Relaxed structures from a DFT study of these cases:
- bis(ethylcyclopentadienyl)ruthenium adsorbed on a full inhibitor layer of benzenethiol (bound by PhSH → C6H5* + S* + ½ H2; 1.9 per nm²) on bare Ru(0001)
- the reaction [S]* + Ru(EtCp)2 → EtCp* + [S]Ru(EtCp) (Ru(EtCp)2 = bis(ethylcyclopentadienyl)ruthenium) at a full inhibitor layer of benzenethiol (bound by PhSH → C6H5* + S* + ½ H2; 1.9 per nm²) on bare Ru(0001)
- the reaction Ru(EtCp)2 → C14H17Ru* + H* (by C-H scission; Ru(EtCp)2 = bis(ethylcyclopentadienyl)ruthenium) at a full inhibitor layer of benzenethiol (bound by PhSH → C6H5* + S* + ½ H2; 1.9 per nm²) on bare Ru(0001)
- bis(ethylcyclopentadienyl)ruthenium adsorbed on a full inhibitor layer of benzenethiol (bound by PhSH → C6H5* + S* + ½ H2; 1.9 per nm²), less one molecule per cell, on bare Ru(0001)
- the reaction Ru(EtCp)2 → C14H17Ru* + H* (by C-H scission; Ru(EtCp)2 = bis(ethylcyclopentadienyl)ruthenium) at a full inhibitor layer of benzenethiol (bound by PhSH → C6H5* + S* + ½ H2; 1.9 per nm²), less one molecule per cell, on bare Ru(0001)

They can include metastable forms and reference structures, such as a clean host or a free molecule. Learned potentials proposed many of the starting structures, and made any amorphous part.

A slab (C26H28Ru101S2), relaxed in r2SCAN+rVV10 with the first 50 atoms held:
157
Lattice="13.485 0 0 -6.7425 11.6784 0 0 0 27.5" pbc="T T F"
Ru 0 1.557 6
Ru 2.697 1.557 6
Ru 5.394 1.557 6
Ru 8.091 1.557 6
Ru 10.788 1.557 6
Ru -1.349 3.893 6
Ru 1.348 3.893 6
Ru 4.045 3.893 6
Ru 6.742 3.893 6
Ru 9.439 3.893 6
Ru -2.697 6.229 6
Ru 0 6.229 6
Ru 2.697 6.229 6
Ru 5.394 6.229 6
Ru 8.091 6.229 6
Ru -4.046 8.564 6
Ru -1.349 8.564 6
Ru 1.348 8.564 6
Ru 4.045 8.564 6
Ru 6.742 8.564 6
Ru -5.394 10.9 6
Ru -2.697 10.9 6
Ru 0 10.9 6
Ru 2.697 10.9 6
Ru 5.394 10.9 6
Ru 1.348 0.779 8.126
Ru 4.045 0.779 8.126
Ru 6.742 0.779 8.126
Ru 9.439 0.779 8.126
Ru 12.136 0.779 8.126
Ru 0 3.114 8.126
Ru 2.697 3.114 8.126
Ru 5.394 3.114 8.126
Ru 8.091 3.114 8.126
Ru 10.788 3.114 8.126
Ru -1.349 5.45 8.126
Ru 1.348 5.45 8.126
Ru 4.045 5.45 8.126
Ru 6.742 5.45 8.126
Ru 9.439 5.45 8.126
Ru -2.697 7.786 8.126
Ru 0 7.786 8.126
Ru 2.697 7.786 8.126
Ru 5.394 7.786 8.126
Ru 8.091 7.786 8.126
Ru -4.046 10.121 8.126
Ru -1.349 10.121 8.126
Ru 1.348 10.121 8.126
Ru 4.045 10.121 8.126
Ru 6.742 10.121 8.126
Ru 8.089 1.558 10.244
Ru 10.794 1.558 10.236
Ru 1.35 3.902 10.232
Ru 4.048 3.891 10.247
Ru 6.74 3.902 10.215
Ru 9.438 3.882 10.224
Ru 2.699 6.24 10.242
Ru 5.401 6.232 10.236
Ru 8.083 6.219 10.235
Ru -4.036 8.551 10.22
Ru 4.055 8.571 10.216
Ru -5.384 10.897 10.24
Ru -2.716 10.909 10.234
Ru 0.003 10.888 10.244
Ru 2.702 10.896 10.24
Ru 0.002 1.562 10.25
Ru 2.696 1.56 10.267
Ru 5.393 1.561 10.283
Ru -1.349 3.898 10.254
Ru -2.693 6.228 10.256
Ru 0.002 6.241 10.288
Ru -1.356 8.562 10.26
Ru 1.344 8.56 10.271
Ru 6.75 8.574 10.269
Ru 5.406 10.908 10.253
Ru 4.046 0.77 12.35
Ru 6.775 0.754 12.298
Ru 9.425 0.784 12.321
Ru 12.133 0.787 12.317
Ru 0.038 3.144 12.279
Ru 2.669 3.114 12.289
Ru 8.089 3.129 12.312
Ru 10.784 3.123 12.321
Ru -1.354 5.423 12.321
Ru 1.337 5.49 12.32
Ru 4.02 5.467 12.336
Ru 6.742 5.459 12.329
Ru 9.463 5.473 12.316
Ru -2.73 7.764 12.326
Ru 2.715 7.812 12.313
Ru 5.393 7.795 12.285
Ru 8.078 7.792 12.274
Ru -4.025 10.136 12.313
Ru -1.359 10.119 12.282
Ru 1.384 10.148 12.346
Ru 4.044 10.082 12.281
Ru 6.729 10.124 12.308
Ru 1.291 0.771 12.361
Ru 5.387 3.122 12.382
Ru 0.041 7.765 12.477
H 4.081 2.399 13.36
S 10.786 1.552 14.048
S 6.8 3.917 14.059
C -0.287 9.374 14.059
C -4.261 11.159 14.063
C -3.487 6.163 14.196
H -1.272 9.964 14.155
C 3.544 5.534 14.337
H 5.603 7.368 14.324
H 8.572 7.861 14.274
H 7.08 10.634 14.291
H 6.88 0.416 14.411
C -5.635 11.44 14.392
H 1.952 3.924 14.49
C 0.954 10.083 14.461
Ru 1.875 7.004 14.623
H -2.156 4.524 14.715
C -4.063 7.331 14.748
H -2.231 11.601 14.734
C 3.464 0.19 14.819
C -0.373 8.12 14.806
C 2.428 4.807 14.909
H -1.296 7.58 14.924
C -2.589 5.464 15.051
C 0.765 11.456 15.088
H 8.464 0.299 15.16
C 0.771 0.806 15.288
C 3.909 6.538 15.323
C 5.166 7.339 15.347
H 4.518 9.399 15.262
C 1.635 9.091 15.36
H -0.276 1.007 15.49
C 3.108 1.157 15.759
C 0.651 8.142 15.82
H 5.912 6.743 15.892
C 5.101 8.744 15.916
C 1.773 1.5 15.954
C -3.75 7.802 16.028
H 6.107 9.161 15.999
H 2.448 9.429 15.99
C 2.075 5.374 16.16
H 3.887 1.669 16.314
C -2.314 5.9 16.338
C 2.988 6.435 16.417
H -4.22 8.708 16.394
H -0.864 10.868 16.425
C 0.068 11.437 16.452
H 1.508 2.284 16.654
H 6.583 0.777 16.774
H 1.265 5.057 16.801
C -2.879 7.079 16.829
H 0.517 7.73 16.815
H 4.654 8.761 16.914
H -1.655 5.312 16.968
H 0.712 10.981 17.206
H 2.994 7.059 17.3
H -2.654 7.419 17.833

A slab (C26H28Ru101S2), relaxed in r2SCAN+rVV10 with the first 50 atoms held:
157
Lattice="13.485 0 0 -6.7425 11.6784 0 0 0 27.5" pbc="T T F"
Ru 0 1.557 6
Ru 2.697 1.557 6
Ru 5.394 1.557 6
Ru 8.091 1.557 6
Ru 10.788 1.557 6
Ru -1.349 3.893 6
Ru 1.348 3.893 6
Ru 4.045 3.893 6
Ru 6.742 3.893 6
Ru 9.439 3.893 6
Ru -2.697 6.229 6
Ru 0 6.229 6
Ru 2.697 6.229 6
Ru 5.394 6.229 6
Ru 8.091 6.229 6
Ru -4.046 8.564 6
Ru -1.349 8.564 6
Ru 1.348 8.564 6
Ru 4.045 8.564 6
Ru 6.742 8.564 6
Ru -5.394 10.9 6
Ru -2.697 10.9 6
Ru 0 10.9 6
Ru 2.697 10.9 6
Ru 5.394 10.9 6
Ru 1.348 0.779 8.126
Ru 4.045 0.779 8.126
Ru 6.742 0.779 8.126
Ru 9.439 0.779 8.126
Ru 12.136 0.779 8.126
Ru 0 3.114 8.126
Ru 2.697 3.114 8.126
Ru 5.394 3.114 8.126
Ru 8.091 3.114 8.126
Ru 10.788 3.114 8.126
Ru -1.349 5.45 8.126
Ru 1.348 5.45 8.126
Ru 4.045 5.45 8.126
Ru 6.742 5.45 8.126
Ru 9.439 5.45 8.126
Ru -2.697 7.786 8.126
Ru 0 7.786 8.126
Ru 2.697 7.786 8.126
Ru 5.394 7.786 8.126
Ru 8.091 7.786 8.126
Ru -4.046 10.121 8.126
Ru -1.349 10.121 8.126
Ru 1.348 10.121 8.126
Ru 4.045 10.121 8.126
Ru 6.742 10.121 8.126
Ru 8.087 1.557 10.245
Ru 10.791 1.56 10.236
Ru 1.348 3.9 10.232
Ru 4.046 3.886 10.243
Ru 6.74 3.904 10.216
Ru 9.439 3.887 10.244
Ru -2.688 6.242 10.242
Ru 2.694 6.238 10.242
Ru 5.405 6.231 10.241
Ru -4.045 8.551 10.219
Ru -1.339 8.576 10.204
Ru 4.051 8.568 10.224
Ru -5.39 10.895 10.243
Ru -2.715 10.907 10.237
Ru 0.003 10.888 10.241
Ru 2.702 10.897 10.235
Ru 0.002 1.561 10.251
Ru 2.695 1.557 10.267
Ru 5.391 1.559 10.282
Ru -1.349 3.896 10.254
Ru 0 6.239 10.286
Ru 8.085 6.227 10.254
Ru 1.343 8.553 10.271
Ru 6.749 8.568 10.283
Ru 5.407 10.9 10.251
Ru 6.77 0.744 12.297
Ru 4.042 0.767 12.349
Ru 9.424 0.776 12.319
Ru 12.134 0.773 12.314
Ru 0.039 3.135 12.279
Ru 2.664 3.11 12.289
Ru 8.078 3.118 12.31
Ru 10.786 3.097 12.323
Ru -1.364 5.425 12.318
Ru 6.739 5.447 12.332
Ru 9.488 5.438 12.339
Ru 1.336 5.492 12.321
Ru 4.013 5.46 12.322
Ru -2.739 7.8 12.292
Ru 2.693 7.801 12.308
Ru 5.39 7.792 12.304
Ru 8.086 7.775 12.322
Ru -4.028 10.137 12.312
Ru -1.359 10.088 12.272
Ru 1.374 10.14 12.332
Ru 4.039 10.087 12.277
Ru 6.731 10.124 12.309
Ru 1.288 0.772 12.363
Ru 5.384 3.115 12.376
Ru 0.034 7.772 12.531
H 4.077 2.405 13.356
C -3.476 7.01 14.02
S 10.793 1.52 14.053
S 6.784 3.893 14.064
C -0.345 9.302 14.105
C -4.25 11.168 14.06
H -1.829 5.516 14.219
H -1.34 9.869 14.162
C 3.491 5.552 14.302
H 4.94 8.114 14.276
H 7.087 10.671 14.307
H 6.799 0.386 14.384
C -2.937 5.716 14.351
C 0.901 10.058 14.427
C -5.617 11.462 14.407
H 1.929 3.92 14.503
Ru 1.802 7.003 14.64
H -4.861 8.531 14.738
H -2.208 11.587 14.71
C 3.492 0.193 14.8
C 8.951 7.498 14.85
C 2.396 4.816 14.902
H 5.939 6.82 14.996
C -0.395 8.107 14.951
H 8.401 0.284 15.103
H -1.307 7.558 15.132
C 0.704 11.434 15.052
C 5.061 7.449 15.173
C 0.811 0.839 15.297
C 3.868 6.561 15.274
C 1.64 9.105 15.323
C 9.981 4.934 15.391
H -0.231 1.053 15.51
H 10.404 3.96 15.609
C 3.157 1.172 15.736
C 1.828 1.528 15.947
C 8.452 6.729 15.893
C 0.682 8.192 15.897
H 2.5 9.469 15.873
C 8.933 5.437 16.134
C 2.073 5.385 16.162
H 6.197 8.988 16.166
H 3.948 1.68 16.278
C 5.304 8.386 16.345
C 2.99 6.449 16.397
H -0.902 10.86 16.426
C 0.033 11.426 16.428
H 7.686 7.139 16.539
H 4.47 9.074 16.494
H 1.58 2.319 16.644
H 6.556 0.769 16.747
H 1.286 5.061 16.828
H 8.505 4.84 16.93
H 0.628 7.809 16.91
H 0.692 10.974 17.172
H 3.016 7.075 17.278
H 5.452 7.828 17.273

A slab (C12H10Ru100S2), relaxed in r2SCAN+rVV10 with the first 50 atoms held:
124
Lattice="13.485 0 0 -6.7425 11.6784 0 0 0 22.5" pbc="T T F"
Ru 0 1.557 6
Ru 2.697 1.557 6
Ru 5.394 1.557 6
Ru 8.091 1.557 6
Ru 10.788 1.557 6
Ru -1.349 3.893 6
Ru 1.348 3.893 6
Ru 4.045 3.893 6
Ru 6.742 3.893 6
Ru 9.439 3.893 6
Ru -2.697 6.229 6
Ru 0 6.229 6
Ru 2.697 6.229 6
Ru 5.394 6.229 6
Ru 8.091 6.229 6
Ru -4.046 8.564 6
Ru -1.349 8.564 6
Ru 1.348 8.564 6
Ru 4.045 8.564 6
Ru 6.742 8.564 6
Ru -5.394 10.9 6
Ru -2.697 10.9 6
Ru 0 10.9 6
Ru 2.697 10.9 6
Ru 5.394 10.9 6
Ru 1.348 0.779 8.126
Ru 4.045 0.779 8.126
Ru 6.742 0.779 8.126
Ru 9.439 0.779 8.126
Ru 12.136 0.779 8.126
Ru 0 3.114 8.126
Ru 2.697 3.114 8.126
Ru 5.394 3.114 8.126
Ru 8.091 3.114 8.126
Ru 10.788 3.114 8.126
Ru -1.349 5.45 8.126
Ru 1.348 5.45 8.126
Ru 4.045 5.45 8.126
Ru 6.742 5.45 8.126
Ru 9.439 5.45 8.126
Ru -2.697 7.786 8.126
Ru 0 7.786 8.126
Ru 2.697 7.786 8.126
Ru 5.394 7.786 8.126
Ru 8.091 7.786 8.126
Ru -4.046 10.121 8.126
Ru -1.349 10.121 8.126
Ru 1.348 10.121 8.126
Ru 4.045 10.121 8.126
Ru 6.742 10.121 8.126
Ru -0.01 1.567 10.235
Ru 2.694 1.561 10.226
Ru 5.397 1.566 10.236
Ru 10.786 1.555 10.231
Ru 4.037 3.889 10.25
Ru 6.74 3.9 10.243
Ru -2.691 6.248 10.249
Ru 2.688 6.233 10.248
Ru 5.392 6.234 10.249
Ru -4.037 8.556 10.237
Ru -1.335 8.575 10.219
Ru -5.386 10.887 10.246
Ru 0.001 10.896 10.242
Ru 5.4 10.897 10.247
Ru 8.096 1.552 10.254
Ru -1.352 3.899 10.261
Ru 1.357 3.888 10.257
Ru 9.439 3.887 10.257
Ru 0.002 6.232 10.268
Ru 8.087 6.231 10.267
Ru 1.355 8.56 10.255
Ru 4.041 8.557 10.257
Ru 6.738 8.566 10.266
Ru -2.702 10.889 10.261
Ru 2.698 10.9 10.251
Ru 6.77 0.723 12.284
Ru 1.279 0.783 12.332
Ru 4.09 0.777 12.321
Ru 12.134 0.752 12.32
Ru -0.003 3.145 12.291
Ru 5.4 3.118 12.317
Ru 8.082 3.115 12.327
Ru 10.784 3.11 12.331
Ru -1.321 5.446 12.297
Ru 9.493 5.448 12.335
Ru 1.352 5.462 12.303
Ru 4.005 5.488 12.289
Ru 6.723 5.472 12.338
Ru 0.013 7.778 12.298
Ru 2.692 7.783 12.311
Ru 5.379 7.779 12.302
Ru 8.077 7.797 12.345
Ru -1.312 10.09 12.29
Ru 1.346 10.127 12.3
Ru 4.045 10.073 12.296
Ru 6.7 10.115 12.29
Ru 9.391 0.751 12.362
Ru 2.697 3.108 12.365
Ru -2.708 7.819 12.352
Ru -4.029 10.15 12.371
S 10.792 1.532 14.043
S 6.734 3.899 14.042
C -3.621 7.132 14.049
C -4.079 11.41 14.01
C 1.398 0.35 14.403
C 3.866 0.451 14.429
H -2.227 5.469 14.411
C 1.339 1.773 14.503
C 2.551 2.565 14.534
C -3.256 5.834 14.545
C 3.795 1.86 14.608
H -4.936 8.803 14.551
C 8.714 7.732 14.666
H -6.183 11.422 14.738
H 0.41 2.239 14.826
H -2.013 11.582 14.794
H 4.664 2.389 14.977
H 2.499 3.554 14.979
C 9.457 5.172 15.515
C 7.96 7.046 15.622
H 9.781 4.199 15.87
C 8.315 5.765 16.033
H 7.101 7.539 16.066
H 7.722 5.245 16.773

A slab (C26H28Ru101S2), relaxed in r2SCAN+rVV10 with the first 50 atoms held:
157
Lattice="13.485 0 0 -6.7425 11.6784 0 0 0 27.5" pbc="T T F"
Ru 0 1.557 6
Ru 2.697 1.557 6
Ru 5.394 1.557 6
Ru 8.091 1.557 6
Ru 10.788 1.557 6
Ru -1.349 3.893 6
Ru 1.348 3.893 6
Ru 4.045 3.893 6
Ru 6.742 3.893 6
Ru 9.439 3.893 6
Ru -2.697 6.229 6
Ru 0 6.229 6
Ru 2.697 6.229 6
Ru 5.394 6.229 6
Ru 8.091 6.229 6
Ru -4.046 8.564 6
Ru -1.349 8.564 6
Ru 1.348 8.564 6
Ru 4.045 8.564 6
Ru 6.742 8.564 6
Ru -5.394 10.9 6
Ru -2.697 10.9 6
Ru 0 10.9 6
Ru 2.697 10.9 6
Ru 5.394 10.9 6
Ru 1.348 0.779 8.126
Ru 4.045 0.779 8.126
Ru 6.742 0.779 8.126
Ru 9.439 0.779 8.126
Ru 12.136 0.779 8.126
Ru 0 3.114 8.126
Ru 2.697 3.114 8.126
Ru 5.394 3.114 8.126
Ru 8.091 3.114 8.126
Ru 10.788 3.114 8.126
Ru -1.349 5.45 8.126
Ru 1.348 5.45 8.126
Ru 4.045 5.45 8.126
Ru 6.742 5.45 8.126
Ru 9.439 5.45 8.126
Ru -2.697 7.786 8.126
Ru 0 7.786 8.126
Ru 2.697 7.786 8.126
Ru 5.394 7.786 8.126
Ru 8.091 7.786 8.126
Ru -4.046 10.121 8.126
Ru -1.349 10.121 8.126
Ru 1.348 10.121 8.126
Ru 4.045 10.121 8.126
Ru 6.742 10.121 8.126
Ru -0.003 1.568 10.233
Ru 2.699 1.562 10.227
Ru 8.1 1.551 10.243
Ru 10.787 1.557 10.23
Ru 6.742 3.898 10.235
Ru 9.444 3.892 10.241
Ru -2.696 6.241 10.233
Ru 2.69 6.227 10.238
Ru 8.091 6.23 10.247
Ru -4.042 8.568 10.239
Ru -1.349 8.584 10.233
Ru 1.346 8.573 10.196
Ru 4.048 8.561 10.248
Ru -2.716 10.896 10.242
Ru -0.01 10.891 10.238
Ru 2.713 10.895 10.242
Ru 5.399 1.566 10.252
Ru -1.347 3.893 10.258
Ru 1.364 3.89 10.272
Ru 4.049 3.888 10.271
Ru 0.007 6.22 10.257
Ru 5.393 6.228 10.256
Ru 6.742 8.563 10.273
Ru -5.388 10.888 10.252
Ru 5.406 10.883 10.255
Ru 1.282 0.78 12.33
Ru 4.086 0.777 12.307
Ru 6.766 0.763 12.288
Ru 9.451 0.775 12.31
Ru 12.134 0.752 12.296
Ru 0.008 3.137 12.293
Ru 5.43 3.129 12.331
Ru 8.101 3.114 12.301
Ru 10.794 3.09 12.314
Ru -1.345 5.43 12.304
Ru 1.374 5.447 12.306
Ru 3.999 5.51 12.318
Ru 6.764 5.452 12.317
Ru 9.5 5.452 12.347
Ru -2.746 7.778 12.334
Ru 0.037 7.76 12.297
Ru 2.688 7.779 12.288
Ru 5.354 7.768 12.346
Ru 8.06 7.801 12.307
Ru 4.068 10.058 12.326
Ru 6.721 10.094 12.307
Ru 1.376 10.151 12.306
Ru 2.704 3.107 12.368
Ru -1.277 10.084 12.383
Ru -4.084 10.166 12.438
H -2.697 9.349 13.343
C -0.116 9.449 13.954
C -4.158 11.502 14.021
S 10.836 1.53 14.052
S 6.829 3.892 14.058
C -3.403 6.913 14.06
H -1.705 5.455 14.178
C -2.822 5.634 14.347
C 1.326 0.451 14.411
C 3.796 0.541 14.421
H 6.919 0.512 14.369
C 1.047 10.2 14.449
C 1.278 1.879 14.483
C -0.014 8.084 14.456
C 3.729 1.95 14.624
C 2.494 2.657 14.557
H 6.399 6.974 14.621
Ru 3.491 7.657 14.584
H -6.266 11.542 14.74
H 0.341 2.356 14.772
H -0.895 7.525 14.75
H -4.786 8.401 14.829
H -2.092 11.662 14.782
H 4.609 2.467 14.989
H 2.436 3.659 14.97
H 4.64 4.976 15.03
C 9.077 7.387 14.954
C 0.84 11.58 15.034
H 8.524 0.454 15.087
C 5.501 7.038 15.218
H 6.459 9.56 15.217
C 1.194 8.004 15.283
C 1.843 9.255 15.266
C 10.181 4.844 15.426
C 4.587 5.964 15.462
H 10.633 3.877 15.617
H 4.383 10.86 15.647
C 8.65 6.613 16.017
C 5.122 8.162 16.033
H 1.253 7.291 16.093
H 2.44 9.648 16.075
C 9.171 5.326 16.227
C 5.909 9.424 16.157
C 3.638 6.42 16.419
H -0.757 10.958 16.378
C 0.16 11.55 16.405
C 5.08 10.661 16.463
H 5.716 11.541 16.578
H 6.659 0.882 16.739
H 7.903 7.003 16.7
H 2.815 5.843 16.811
C 3.983 7.753 16.784
H 6.669 9.28 16.939
H 8.802 4.721 17.047
H 0.822 11.1 17.149
H 4.512 10.546 17.39
H 3.438 8.363 17.489
